Relaxed structures: HgP2

Films of HgP2 were cut with (001) or (100) faces. Each has the bulk's composition, and bare surfaces. The in-plane lattice was held at the bulk's, and all atoms relaxed.

The (001) surface of HgP2 (P43212), 9.8 Å film, relaxed in PBEsol:
12
Lattice="5.2521 0 0 0 5.2521 0 0 0 20.9873" pbc="T T F"
P 1.393 4.071 6.654
Hg 3.068 0.649 6.972
P 2.459 2.782 8.048
P 5.223 5.101 8.034
P 4.174 3.604 9.215
Hg 0.656 1.792 9.61
Hg 3.46 4.596 11.377
P 1.648 1.078 11.772
P 2.47 2.793 12.939
P 0.151 0.029 12.953
Hg 4.603 2.184 14.015
P 1.182 3.859 14.333

The (100) surface of HgP2 (P43212), 7.9 Å film, relaxed in PBEsol:
36
Lattice="5.2521 0 0 0 19.6057 0 0 0 20.6934" pbc="T T F"
P 2.68 2.789 6.305
P 2.714 8.066 7.033
P 1.027 3.84 7.198
P 1.782 16.138 7.373
Hg 4.544 19.176 7.666
P 4.663 8.51 7.807
P 3.594 1.752 7.939
Hg 0.847 14.016 8.068
Hg 1.916 5.959 8.217
P 0.269 17.152 8.616
Hg 2.907 10.058 8.731
P 0.166 2.714 8.862
P 4.926 12.088 9.075
Hg 3.41 15.813 9.27
P 5.24 7.25 9.488
Hg 1.908 1.016 9.725
P 3.593 6.132 10.317
P 1.261 11.034 10.254
P 3.887 13.474 10.439
P 0.967 18.375 10.377
Hg 4.534 3.885 10.969
P 2.614 17.257 11.205
Hg 0.784 8.694 11.423
P 2.299 12.419 11.619
P 2.792 2.188 11.832
Hg 0.281 14.449 11.962
P 2.895 7.356 12.077
Hg 4.542 18.548 12.477
Hg 3.473 10.491 12.626
P 0.968 3.15 12.754
P 2.036 15.997 12.886
Hg 1.918 5.331 13.027
P 4.408 8.369 13.32
P 3.653 1.061 13.496
P 0.088 16.441 13.66
P 0.054 2.112 14.389
